Relaxed point defects in HfZrO4 (P-4m2)

Each is one defect in a periodic cell, named by the atoms that it adds and removes. Nearby atoms may have rearranged, and its site needn't be the most stable one. Unless it was free, the lattice is the bulk crystal's, which may come from another functional.

Sb in place of one Hf atom (Hf9O40SbZr10, charge +1), loosely relaxed in r2SCAN:
60
Lattice="3.5889 7.1778 -5.2154 3.5889 7.1778 5.2154 7.1778 -3.5889 -5.2154" pbc="T T T"
Sb 10.756 3.594 -10.168
O 9.115 3.589 -8.819
Zr 8.959 1.743 -7.81
Zr 8.92 5.414 -7.78
O 10.747 5.267 -6.825
O 7.123 5.565 -6.743
O 12.468 7.131 -6.255
O 8.874 3.622 -6.211
O 9.03 7.192 -6.234
Hf 7.163 0.058 -5.306
Hf 10.755 3.595 -5.303
Hf 7.195 7.207 -5.252
Hf 10.773 7.184 -5.157
Hf 7.16 3.639 -5.11
O 7.162 -1.761 -4.281
O 3.573 5.361 -4.281
O 7.138 1.821 -4.198
O 10.76 5.367 -4.23
O 7.105 8.971 -4.18
O 10.818 8.991 -4.181
O 7.106 5.453 -4.148
O 8.913 0.023 -3.682
O 8.935 7.206 -3.689
O 5.402 0 -3.64
O 5.346 3.606 -3.638
O 8.923 3.622 -3.615
O 5.212 7.19 -3.594
Zr 5.374 1.803 -2.615
Zr 8.968 1.807 -2.627
Zr 5.415 5.369 -2.561
Zr 8.99 5.425 -2.603
Zr 5.376 9.033 -2.591
Zr 8.961 8.98 -2.589
O 10.765 5.695 -1.673
O 7.156 12.268 -1.671
O 3.553 1.646 -1.559
O 7.196 1.956 -1.562
O 3.587 5.508 -1.609
O 10.757 8.853 -1.581
O 7.165 9.103 -1.578
O 7.212 5.218 -1.527
O 1.869 3.647 -1.039
O 5.308 3.587 -1.018
O 9.194 3.595 -0.953
O 5.459 7.157 -0.985
O 8.871 7.217 -1.024
O 9.052 10.745 -1.025
O 1.553 0.011 -0.946
Hf 7.172 10.722 -0.09
Hf 7.146 3.576 -0.039
Hf 3.564 3.598 0.056
Hf 7.177 7.146 0.105
O 3.567 5.411 0.987
O 7.197 8.963 1.022
O 7.233 5.33 1.066
O 5.398 3.578 1.53
O 5.408 10.753 1.533
O 5.411 7.157 1.611
Zr 5.345 5.355 2.617
Zr 5.366 8.973 2.592

Sb in place of one Hf atom (Hf23O96SbZr24, charge -1), relaxed in r2SCAN:
144
Lattice="0 -7.1778 -10.4308 7.1778 10.7667 0 7.1778 -10.7667 0" pbc="T T T"
Hf 7.182 -10.787 -10.421
Hf 3.61 -7.176 -10.404
Hf 7.174 -7.17 -10.426
Hf 10.742 -7.176 -10.413
Hf 7.174 -3.56 -10.403
O 7.186 -12.594 -9.418
O 3.653 -8.971 -9.434
O 7.179 -8.981 -9.441
O 10.698 -8.965 -9.435
O 3.657 -5.384 -9.433
O 7.17 -5.366 -9.424
O 10.701 -5.381 -9.435
O 3.587 -1.792 -9.433
O 10.766 -1.791 -9.433
O 7.17 -1.749 -9.401
O 7.183 -16.028 -9.297
O 7.171 1.685 -9.293
O 5.409 -10.783 -8.867
O 8.951 -10.778 -8.869
O 5.43 -7.177 -8.851
O 8.921 -7.17 -8.852
O 1.901 -7.176 -8.832
O 12.461 -7.17 -8.836
O 1.9 -3.592 -8.842
O 5.402 -3.568 -8.846
O 8.945 -3.566 -8.845
O 12.466 -3.589 -8.849
O 5.277 0.011 -8.837
O 9.065 0.008 -8.843
Zr 5.373 -12.567 -7.832
Zr 8.978 -12.567 -7.835
Zr 5.386 -8.984 -7.838
Zr 8.97 -8.977 -7.839
Zr 1.783 -5.375 -7.803
Zr 5.384 -5.373 -7.828
Zr 8.965 -5.371 -7.828
Zr 12.572 -5.371 -7.806
Zr 5.381 -1.777 -7.823
Zr 8.979 -1.777 -7.821
Zr 5.397 1.796 -7.805
Zr 8.957 1.79 -7.804
O 7.176 -12.569 -6.803
O 3.596 -8.979 -6.793
O 7.177 -8.974 -6.802
O 10.755 -8.975 -6.79
O 3.597 -5.373 -6.785
O 7.176 -5.369 -6.787
O 10.758 -5.372 -6.791
O 3.588 -1.79 -6.784
O 7.179 -1.78 -6.787
O 10.768 -1.791 -6.783
O 7.177 1.83 -6.731
O 7.177 5.353 -6.735
O 5.385 -10.766 -6.253
O 8.972 -10.766 -6.256
O 5.383 -7.174 -6.229
O 8.968 -7.173 -6.228
O 1.785 -3.596 -6.22
O 5.38 -3.579 -6.22
O 8.972 -3.58 -6.219
O 12.566 -3.594 -6.22
O 5.391 0.018 -6.216
O 8.967 0.014 -6.216
O 5.375 3.592 -6.205
O 8.978 3.595 -6.204
Hf 7.18 -10.762 -5.234
Hf 3.596 -7.169 -5.213
Hf 7.174 -7.174 -5.22
Hf 10.756 -7.173 -5.217
Hf 3.586 -3.584 -5.213
Hf 7.175 -3.586 -5.221
Hf 10.766 -3.588 -5.212
Hf 3.577 0.009 -5.235
Hf 7.179 0.013 -5.193
Hf 10.78 0.009 -5.231
Hf 7.177 3.603 -5.198
Hf 7.177 7.183 -5.198
O 7.178 -12.555 -4.222
O 7.172 -8.966 -4.228
O 3.59 -5.378 -4.209
O 7.178 -5.38 -4.212
O 10.765 -5.381 -4.214
O 3.587 -1.776 -4.212
O 7.178 -1.793 -4.208
O 10.766 -1.781 -4.211
O 3.586 1.793 -4.21
O 7.177 1.803 -4.177
O 10.769 1.793 -4.212
O 7.177 5.399 -4.175
O 1.773 0.009 -3.699
O 12.578 0.008 -3.694
O 5.376 -7.167 -3.649
O 8.978 -7.174 -3.647
O 1.809 -3.58 -3.641
O 5.383 -3.582 -3.648
O 8.974 -3.588 -3.647
O 12.546 -3.581 -3.639
O 5.389 0.009 -3.635
O 8.966 0.005 -3.634
O 5.386 3.599 -3.632
O 8.964 3.599 -3.63
Zr 5.364 -8.975 -2.622
Zr 8.99 -8.98 -2.621
Zr 5.386 -5.379 -2.606
Zr 8.976 -5.384 -2.605
Zr 1.816 -1.77 -2.619
Zr 5.392 -1.793 -2.612
Zr 8.968 -1.801 -2.611
Zr 12.544 -1.774 -2.617
Zr 5.392 1.807 -2.602
Zr 8.955 1.806 -2.601
Zr 5.385 5.393 -2.592
Zr 8.964 5.398 -2.593
O 7.178 -8.885 -1.604
O 3.59 -5.371 -1.58
O 7.181 -5.388 -1.585
O 10.766 -5.372 -1.582
O 3.613 -1.888 -1.589
O 10.746 -1.873 -1.586
O 7.179 -1.767 -1.574
O 7.173 1.791 -1.552
O 3.607 1.909 -1.59
O 10.743 1.908 -1.592
O 7.174 5.415 -1.562
O 7.18 8.903 -1.602
O 1.943 0.008 -1.137
O 12.425 0.02 -1.128
O 5.378 -7.141 -1.001
O 8.968 -7.145 -0.997
O 5.413 -3.614 -1.013
O 8.952 -3.608 -1.013
O 5.367 0.007 -1.014
O 8.98 0.016 -1.014
O 5.407 3.634 -0.996
O 8.942 3.634 -0.995
O 5.382 7.172 -0.992
O 8.978 7.161 -0.994
Sb 7.174 -10.757 -0.007
Hf 7.17 -7.176 -0.026
Hf 3.603 -3.586 -0.013
Hf 10.762 -3.588 -0.001
Hf 3.588 3.589 -0.005
Hf 10.757 3.59 -0.009
Hf 7.184 7.185 -0.02

Sb in place of one Hf atom (Hf23O96SbZr24, atomic moments summing to 0.9 μB), relaxed in r2SCAN:
144
Lattice="0 -7.1778 -10.4308 7.1778 10.7667 0 7.1778 -10.7667 0" pbc="T T T"
Hf 3.602 -7.178 -10.408
Hf 7.178 -7.177 -10.428
Hf 10.753 -7.177 -10.408
Hf 7.178 -3.587 -10.427
O 7.18 -16.14 -9.391
O 7.177 -12.563 -9.428
O 3.606 -8.983 -9.421
O 7.177 -8.972 -9.422
O 10.747 -8.983 -9.422
O 3.609 -5.372 -9.422
O 7.179 -5.383 -9.419
O 10.749 -5.371 -9.421
O 3.589 -1.794 -9.419
O 7.178 -1.79 -9.423
O 10.766 -1.794 -9.419
O 7.175 1.785 -9.389
O 5.391 -10.773 -8.859
O 8.964 -10.772 -8.859
O 5.381 -7.177 -8.859
O 8.974 -7.177 -8.859
O 1.798 -3.594 -8.861
O 5.391 -3.582 -8.855
O 8.965 -3.581 -8.855
O 12.559 -3.594 -8.861
O 5.379 0.006 -8.857
O 8.975 0.006 -8.857
O 1.878 -7.177 -8.835
O 12.477 -7.177 -8.835
Zr 5.383 -12.566 -7.826
Zr 8.972 -12.566 -7.827
Zr 5.385 -8.976 -7.826
Zr 8.97 -8.976 -7.826
Zr 1.804 -5.38 -7.81
Zr 5.386 -5.379 -7.824
Zr 8.969 -5.378 -7.824
Zr 12.552 -5.38 -7.81
Zr 5.384 -1.788 -7.822
Zr 8.971 -1.788 -7.822
Zr 5.375 1.793 -7.807
Zr 8.982 1.793 -7.808
O 7.178 -12.568 -6.795
O 3.596 -8.976 -6.78
O 7.177 -8.975 -6.792
O 10.759 -8.976 -6.779
O 3.597 -5.379 -6.78
O 7.178 -5.38 -6.787
O 10.76 -5.379 -6.78
O 3.589 -1.794 -6.788
O 7.178 -1.787 -6.787
O 10.767 -1.794 -6.788
O 7.177 1.799 -6.78
O 7.179 5.379 -6.783
O 5.385 -10.77 -6.231
O 8.971 -10.769 -6.231
O 5.385 -7.178 -6.229
O 8.971 -7.178 -6.229
O 1.796 -3.592 -6.228
O 5.386 -3.586 -6.225
O 8.97 -3.586 -6.225
O 12.559 -3.593 -6.229
O 5.381 0.005 -6.221
O 8.974 0.005 -6.22
O 5.382 3.59 -6.214
O 8.974 3.59 -6.214
Hf 7.178 -10.768 -5.221
Hf 3.594 -7.177 -5.214
Hf 7.178 -7.174 -5.22
Hf 10.762 -7.176 -5.213
Hf 3.592 -3.589 -5.216
Hf 7.178 -3.585 -5.214
Hf 10.764 -3.59 -5.216
Hf 3.583 0.001 -5.214
Hf 7.178 0.004 -5.211
Hf 10.773 0 -5.215
Hf 7.178 3.587 -5.209
Hf 7.177 7.172 -5.22
O 7.178 -12.564 -4.219
O 7.177 -8.972 -4.217
O 3.59 -5.383 -4.204
O 7.177 -5.38 -4.207
O 10.766 -5.383 -4.204
O 3.586 -1.795 -4.206
O 7.178 -1.791 -4.205
O 10.77 -1.795 -4.206
O 3.584 1.795 -4.203
O 7.178 1.794 -4.199
O 10.771 1.795 -4.202
O 7.178 5.382 -4.202
O 5.382 -7.17 -3.651
O 8.973 -7.172 -3.65
O 1.798 -3.595 -3.652
O 12.559 -3.594 -3.651
O 5.382 -3.585 -3.643
O 8.974 -3.586 -3.643
O 1.789 -0.001 -3.649
O 5.38 0.002 -3.639
O 8.975 0.001 -3.639
O 12.565 0 -3.649
O 5.381 3.588 -3.637
O 8.975 3.588 -3.638
Zr 5.379 -8.963 -2.622
Zr 8.976 -8.964 -2.621
Zr 5.383 -5.38 -2.609
Zr 8.974 -5.381 -2.609
Zr 1.798 -1.804 -2.622
Zr 5.383 -1.793 -2.605
Zr 8.973 -1.793 -2.605
Zr 12.557 -1.804 -2.621
Zr 5.383 1.794 -2.602
Zr 8.973 1.795 -2.603
Zr 5.382 5.383 -2.606
Zr 8.973 5.383 -2.606
O 7.178 -8.893 -1.596
O 3.589 -5.383 -1.575
O 7.178 -5.388 -1.574
O 10.767 -5.383 -1.574
O 3.587 -1.796 -1.573
O 7.178 -1.794 -1.571
O 10.769 -1.796 -1.572
O 3.587 1.797 -1.571
O 7.178 1.795 -1.567
O 10.769 1.798 -1.571
O 7.178 5.39 -1.569
O 7.178 8.895 -1.596
O 5.373 -7.162 -1.01
O 8.983 -7.164 -1.011
O 5.385 -3.589 -1.012
O 8.97 -3.59 -1.012
O 1.807 -0.001 -1.04
O 5.385 0 -1.005
O 8.97 0 -1.005
O 12.549 0.004 -1.04
O 5.386 3.592 -1.009
O 8.97 3.591 -1.008
O 5.373 7.166 -1.009
O 8.983 7.164 -1.008
Hf 7.178 -7.167 -0.024
Hf 3.594 -3.592 0
Hf 7.178 -3.589 0
Hf 10.761 -3.592 -0.001
Sb 0.001 0 -0.002
Hf 3.593 3.594 -0.001
Hf 10.762 3.594 0
Hf 7.177 7.168 -0.021
